Relaxed surfaces of Cu2CdGeS4 (Pmn21)

Miller indices refer to the conventional cell with roughly a = 7.7 Å, b = 6.6 Å, c = 6.3 Å. A slab's termination, or an adsorbate's site, needn't be the most stable one. Unless it was free, the lattice is the bulk crystal's, which may come from another functional.

A (010) slab (4 Cd, 8 Cu, 4 Ge and 16 S atoms), relaxed in r2SCAN:
32
Lattice="6.3227 0 0 0 7.7396 0 0 0 25.4727" pbc="T T F"
S 0.903 1.783 7.22
S 0.903 5.957 7.22
Cu 3.008 1.887 7.905
Cu 3.008 5.853 7.905
S 4.166 0 8.025
Ge 0.111 0 8.291
Cd 0.131 3.87 8.439
S 3.872 3.87 8.509
Cd 3.206 0 10.441
S 0.649 0 10.493
Ge 3.238 3.87 10.682
S 0.994 3.87 10.842
Cu 0.054 1.927 11.612
Cu 0.054 5.813 11.612
S 4.081 2.069 11.716
S 4.081 5.671 11.716
S 0.92 1.801 13.757
S 0.92 5.939 13.757
Cu 3.215 1.943 13.861
Cu 3.215 5.797 13.861
S 4.155 0 14.63
Ge 0.076 0 14.791
Cd 0.045 3.87 15.032
S 3.81 3.87 14.98
S 0.711 0 16.964
Cd 3.292 0 17.033
Ge 3.272 3.87 17.182
S 1.004 3.87 17.448
Cu 6.169 1.983 17.568
Cu 6.169 5.756 17.568
S 4.064 2.087 18.253
S 4.064 5.653 18.253

A (110) slab (6 Cd, 12 Cu, 6 Ge and 24 S atoms), relaxed in r2SCAN:
48
Lattice="6.3227 0 0 0 10.1643 0 0 0 28.4896" pbc="T T F"
S 3.766 0.244 7.237
S 0.962 7.894 7.711
Cd 6.131 10.072 7.854
Cu 3.074 8.491 8.174
S 4.01 3.689 8.454
Ge 3.263 1.675 8.898
S 0.991 1.773 8.996
Cu 6.109 3.648 9.079
S 4.18 7.106 9.504
Ge 0.111 7.252 9.674
S 0.992 5.23 10.046
Cu 3.303 5.057 10.125
Cu 0.039 0.771 10.84
S 4.069 0.936 10.881
S 0.662 8.73 11.294
Cd 3.222 8.711 11.274
Cd 0.068 4.394 12.293
S 3.842 4.407 12.264
S 0.924 2.005 12.617
Cu 3.212 2.206 12.609
Cu 0.057 7.983 13.391
S 4.086 7.912 13.547
Ge 3.245 5.855 13.886
S 0.998 5.99 14.029
S 4.16 1.228 14.461
Ge 0.084 1.363 14.603
S 0.924 9.47 14.943
Cu 3.218 9.398 15.098
Cu 0.051 5.011 15.881
S 4.085 5.213 15.873
S 0.681 2.811 16.226
Cd 3.229 2.824 16.197
Cd 0.06 8.671 17.216
S 3.824 8.652 17.195
S 0.908 6.282 17.608
Cu 3.201 6.446 17.649
S 4.154 1.987 18.443
Cu 0.142 2.16 18.365
Ge 3.272 10.13 18.816
S 1.019 0.112 18.986
Cu 2.948 3.57 19.411
S 4.152 5.445 19.494
Ge 0.102 5.542 19.591
S 0.849 3.528 20.035
Cu 6.236 8.891 20.315
Cd 2.97 7.31 20.635
S 4.123 9.488 20.778
S 0.605 6.973 21.253

A (100) slab (8 Cd, 16 Cu, 8 Ge and 32 S atoms), relaxed in r2SCAN:
64
Lattice="6.5887 0 0 0 12.6454 0 0 0 29.8403" pbc="T T F"
S 1.135 5.412 7.213
S 1.135 11.734 7.213
Cu 5.775 5.645 8.01
Cu 5.775 11.968 8.01
S 1.706 2.223 8.92
S 1.706 8.545 8.92
Ge 1.924 -0.001 9.006
Ge 1.924 6.322 9.006
S 4.131 5.696 9.347
S 4.131 12.018 9.347
Cd 3.798 3.23 9.69
Cd 3.798 9.553 9.69
Cu 1.121 3.166 10.934
S 0.973 5.471 10.905
Cu 1.121 9.489 10.934
S 0.973 11.794 10.905
Cu 5.446 0.02 11.163
Cu 5.446 6.342 11.163
S 5.539 2.314 11.26
S 5.539 8.637 11.26
Cd 2.243 0.003 12.921
S 2.267 2.563 12.923
Cd 2.243 6.326 12.921
S 2.267 8.886 12.923
Ge 4.457 3.138 13.064
S 4.612 5.39 13.084
Ge 4.457 9.461 13.064
S 4.612 11.713 13.084
S 5.558 2.295 14.819
Cu 1.12 3.16 14.845
S 5.558 8.618 14.819
Cu 1.12 9.483 14.845
Cu 5.468 -0.001 14.995
S 1.03 5.457 15.021
Cu 5.468 6.321 14.995
S 1.03 11.779 15.021
S 1.977 2.229 16.756
Ge 2.132 6.299 16.776
S 1.977 8.551 16.756
Ge 2.132 12.622 16.776
Cd 4.345 3.165 16.919
S 4.322 5.724 16.917
Cd 4.345 9.487 16.919
S 4.322 12.047 16.917
S 1.049 5.476 18.58
S 1.049 11.798 18.58
Cu 1.143 3.181 18.677
Cu 1.143 9.504 18.677
Cu 5.467 0.005 18.906
S 5.616 2.31 18.935
Cu 5.467 6.328 18.906
S 5.616 8.633 18.935
Cd 2.79 0.069 20.15
Cd 2.79 6.391 20.15
S 2.458 2.534 20.493
S 2.458 8.857 20.493
Ge 4.665 3.161 20.835
Ge 4.665 9.483 20.835
S 4.883 5.384 20.921
S 4.883 11.707 20.921
Cu 0.814 2.484 21.831
Cu 0.814 8.806 21.831
S 5.454 2.25 22.628
S 5.454 8.573 22.628

A (010) slab (6 Cd, 12 Cu, 6 Ge and 24 S atoms), relaxed in r2SCAN with the first 16 atoms held:
48
Lattice="6.3227 0 0 0 7.7396 0 0 0 32.0614" pbc="T T F"
S 0.873 1.778 13.779
S 0.873 5.961 13.779
Cu 3.192 1.944 13.882
Cu 3.192 5.795 13.882
S 4.15 0 14.703
Ge 0.06 0 14.859
Cd 0.052 3.87 15.002
S 3.826 3.87 15.05
S 0.665 0 17.011
Cd 3.213 0 17.06
Ge 3.221 3.87 17.203
S 0.988 3.87 17.359
Cu 0.031 1.925 18.18
Cu 0.031 5.814 18.18
S 4.034 2.092 18.283
S 4.034 5.648 18.283
S 0.864 1.785 7.243
S 0.864 5.954 7.243
Cu 2.967 1.888 7.934
Cu 2.967 5.852 7.934
S 4.123 0 8.052
Ge 0.071 0 8.309
Cd 0.092 3.87 8.469
S 3.833 3.87 8.543
S 0.609 0 10.51
Cd 3.165 0 10.471
Ge 3.195 3.87 10.716
S 0.952 3.87 10.876
Cu 0.011 1.921 11.631
Cu 0.011 5.819 11.631
S 4.042 2.068 11.749
S 4.042 5.672 11.749
S 0.881 1.802 20.313
S 0.881 5.938 20.313
Cu 3.173 1.949 20.43
Cu 3.173 5.79 20.43
S 4.113 0 21.186
Ge 0.034 0 21.345
Cd 0.004 3.87 21.59
S 3.77 3.87 21.551
S 0.671 0 23.518
Cd 3.253 0 23.593
Ge 3.232 3.87 23.753
S 0.962 3.87 24.01
Cu 6.128 1.982 24.127
Cu 6.128 5.758 24.127
S 4.025 2.084 24.819
S 4.025 5.655 24.819
